Relaxed structures: Fm-3m ZrN(100) on P-3m1 Nd2O3(0001)

6 cells of ZrN(100) on 5 of Nd2O3(0001), with [01-1] along [1-100]; the film is strained by +2.7% and −1.2% in the plane and +0.0% along its normal. The learned potential PET-MAD placed the film on the substrate, for up to three pairs of terminations. DFT then relaxed up to 6 Å on each side of the interface, with the rest of the substrate held and the rest of the film rigid, and the same atoms of each slab alone.

The interface (36 N, 40 Nd, 60 O and 36 Zr atoms), relaxed in r2SCAN+rVV10:
172
Lattice="0 6.6531 0 -9.6029 -3.3266 0 0 0 50.4" pbc="T T F"
O -5.762 -1.111 6.908
O -7.683 2.216 6.908
O -3.842 2.216 6.908
O 0 2.216 6.908
O -1.921 5.543 6.908
Nd -7.684 -2.221 7.59
Nd -5.763 1.106 7.59
Nd -1.922 1.106 7.59
Nd -3.843 4.432 7.59
Nd -0.001 4.432 7.59
O -9.6 -3.32 9.159
O -7.679 0.006 9.159
O -3.838 0.006 9.159
O -5.758 3.333 9.159
O -1.917 3.333 9.159
Nd -5.764 -1.11 10.692
Nd -7.685 2.217 10.692
Nd -3.843 2.217 10.692
Nd -0.002 2.217 10.692
Nd -1.923 5.543 10.692
O -7.681 -2.217 11.387
O -9.601 1.11 11.387
O -5.76 1.11 11.387
O -1.919 1.11 11.387
O -3.839 4.436 11.387
O -5.762 -1.109 13.197
O -7.682 2.218 13.197
O -3.841 2.218 13.197
O 0 2.218 13.197
O -1.921 5.544 13.197
Nd -7.682 -2.218 13.84
Nd -5.762 1.109 13.84
Nd -1.921 1.109 13.84
Nd -3.841 4.435 13.84
Nd 0 4.435 13.84
O -7.682 0 15.317
O -3.841 0 15.317
O 0 0 15.317
O -5.762 3.327 15.317
O -1.921 3.327 15.317
Nd -5.762 -1.109 16.794
Nd -7.682 2.218 16.794
Nd -3.841 2.218 16.794
Nd 0 2.218 16.794
Nd -1.921 5.544 16.794
O -7.682 -2.218 17.437
O -5.762 1.109 17.437
O -1.921 1.109 17.437
O -3.841 4.435 17.437
O 0 4.435 17.437
O -5.762 -1.109 19.181
O -7.682 2.218 19.181
O -3.841 2.218 19.181
O 0 2.218 19.181
O -1.921 5.544 19.181
Nd -7.682 -2.218 19.823
Nd -5.762 1.109 19.823
Nd -1.921 1.109 19.823
Nd -3.841 4.435 19.823
Nd 0 4.435 19.823
O -7.682 0 21.301
O -3.841 0 21.301
O 0 0 21.301
O -5.762 3.327 21.301
O -1.921 3.327 21.301
Nd -5.762 -1.109 22.778
Nd -7.682 2.218 22.778
Nd -3.841 2.218 22.778
Nd 0 2.218 22.778
Nd -1.921 5.544 22.778
O -7.682 -2.218 23.42
O -5.762 1.109 23.42
O -1.921 1.109 23.42
O -3.841 4.435 23.42
O 0 4.435 23.42
O -5.767 -1.115 25.138
O -7.677 2.212 25.138
O -3.818 2.204 25.188
O -0.024 2.205 25.187
O -1.921 5.54 25.174
Nd -7.676 -2.211 25.817
Nd -9.558 1.12 25.823
Nd -5.768 1.115 25.817
Nd -1.92 1.099 25.783
Nd -3.887 4.446 25.823
O -7.646 -0.086 27.19
O -5.798 3.24 27.191
O -3.787 -0.172 27.36
O -1.921 3.471 27.434
O -0.058 6.484 27.358
Nd -1.923 5.83 28.593
Nd -6.303 -0.655 29.051
Nd -3.638 2.647 29.079
Nd -0.204 2.646 29.079
Nd -7.142 2.672 29.052
O -8.117 -2.092 29.727
O -5.329 1.235 29.727
O -1.922 1.168 29.685
O -8.246 0.839 29.767
O -5.2 4.165 29.768
N -6.684 -0.64 31.847
N -3.525 -0.632 31.836
Zr -1.921 0.993 31.833
N -6.762 2.689 31.849
N -3.528 2.668 31.793
N -0.319 2.67 31.789
N -0.317 6.023 31.84
Zr -8.335 -2.297 31.864
Zr -8.352 1.022 31.86
Zr -5.112 1.028 31.864
Zr -5.096 4.352 31.861
Zr -1.921 4.351 31.886
N -8.322 -2.31 34.1
N -8.322 1.018 34.099
N -5.122 1.025 34.098
N -1.921 1.018 34.084
Zr -3.518 2.684 34.138
Zr -0.319 2.685 34.138
N -5.126 4.337 34.099
N -1.923 4.339 34.11
Zr -0.336 5.997 34.149
Zr -3.514 -0.653 34.15
Zr -6.709 -0.642 34.157
Zr -6.738 2.68 34.155
Zr -8.324 -2.312 36.404
N -6.723 -0.648 36.404
N -3.522 -0.648 36.404
Zr -8.324 1.015 36.404
Zr -5.123 1.015 36.404
Zr -1.922 1.015 36.404
N -6.723 2.678 36.404
N -3.522 2.678 36.404
N -0.321 2.678 36.404
Zr -5.123 4.341 36.404
Zr -1.922 4.341 36.404
N -0.321 6.005 36.404
N -8.324 -2.312 38.693
Zr -6.723 -0.648 38.693
Zr -3.522 -0.648 38.693
N -8.324 1.015 38.693
N -5.123 1.015 38.693
N -1.922 1.015 38.693
Zr -6.723 2.678 38.693
Zr -3.522 2.678 38.693
Zr -0.321 2.678 38.693
N -5.123 4.341 38.693
N -1.922 4.341 38.693
Zr -0.321 6.005 38.693
Zr -8.324 -2.313 40.964
N -6.721 -0.649 40.997
N -3.52 -0.649 40.997
Zr -8.324 1.014 40.964
Zr -5.123 1.014 40.964
Zr -1.922 1.014 40.964
N -6.721 2.677 40.997
N -3.52 2.677 40.997
N -0.319 2.677 40.997
Zr -5.123 4.34 40.964
Zr -1.922 4.34 40.964
N -0.319 6.004 40.997
Zr -6.722 -0.648 43.142
Zr -3.521 -0.648 43.142
Zr -6.722 2.679 43.142
Zr -3.521 2.679 43.142
Zr -0.32 2.679 43.142
Zr -0.32 6.005 43.142
N -8.319 -2.311 43.334
N -8.319 1.016 43.334
N -5.118 1.016 43.334
N -1.917 1.016 43.334
N -5.118 4.342 43.334
N -1.917 4.342 43.334

The strained slab of Fm-3m ZrN(100) alone (36 N and 36 Zr atoms), relaxed in r2SCAN+rVV10:
72
Lattice="0 6.6531 0 -9.6029 -3.3266 0 0 0 25.6" pbc="T T F"
N -6.727 -0.73 7.058
N -3.526 -0.73 7.058
N -6.727 2.597 7.058
N -3.526 2.597 7.058
N -0.325 2.597 7.058
N -0.325 5.923 7.058
Zr -8.327 -2.393 7.221
Zr -8.328 0.934 7.221
Zr -5.127 0.933 7.221
Zr -1.926 0.934 7.221
Zr -5.127 4.26 7.221
Zr -1.926 4.26 7.221
N -8.328 -2.393 9.364
Zr -6.727 -0.73 9.405
Zr -3.526 -0.729 9.405
N -8.329 0.934 9.363
N -5.127 0.934 9.364
N -1.926 0.934 9.364
Zr -6.727 2.597 9.405
Zr -3.526 2.596 9.404
Zr -0.326 2.596 9.404
N -5.126 4.26 9.363
N -1.926 4.26 9.363
Zr -0.326 5.925 9.404
Zr -8.328 -2.393 11.656
N -6.728 -0.73 11.656
N -3.527 -0.73 11.656
Zr -8.328 0.933 11.656
Zr -5.127 0.933 11.656
Zr -1.926 0.933 11.656
N -6.728 2.597 11.656
N -3.527 2.597 11.656
N -0.326 2.597 11.656
Zr -5.127 4.26 11.656
Zr -1.926 4.26 11.656
N -0.326 5.923 11.656
N -8.328 -2.393 13.945
Zr -6.728 -0.73 13.945
Zr -3.527 -0.73 13.945
N -8.328 0.933 13.945
N -5.127 0.933 13.945
N -1.926 0.933 13.945
Zr -6.728 2.597 13.945
Zr -3.527 2.597 13.945
Zr -0.326 2.597 13.945
N -5.127 4.26 13.945
N -1.926 4.26 13.945
Zr -0.326 5.923 13.945
Zr -8.328 -2.394 16.215
N -6.726 -0.731 16.249
N -3.525 -0.731 16.249
Zr -8.328 0.932 16.215
Zr -5.127 0.932 16.215
Zr -1.926 0.932 16.215
N -6.726 2.596 16.249
N -3.525 2.596 16.249
N -0.324 2.596 16.249
Zr -5.127 4.259 16.215
Zr -1.926 4.259 16.215
N -0.324 5.922 16.249
Zr -6.726 -0.729 18.393
Zr -3.525 -0.729 18.393
Zr -6.726 2.597 18.393
Zr -3.525 2.597 18.393
Zr -0.324 2.597 18.393
Zr -0.324 5.924 18.393
N -8.324 -2.392 18.585
N -8.324 0.934 18.585
N -5.123 0.934 18.585
N -1.922 0.934 18.585
N -5.123 4.261 18.585
N -1.922 4.261 18.585
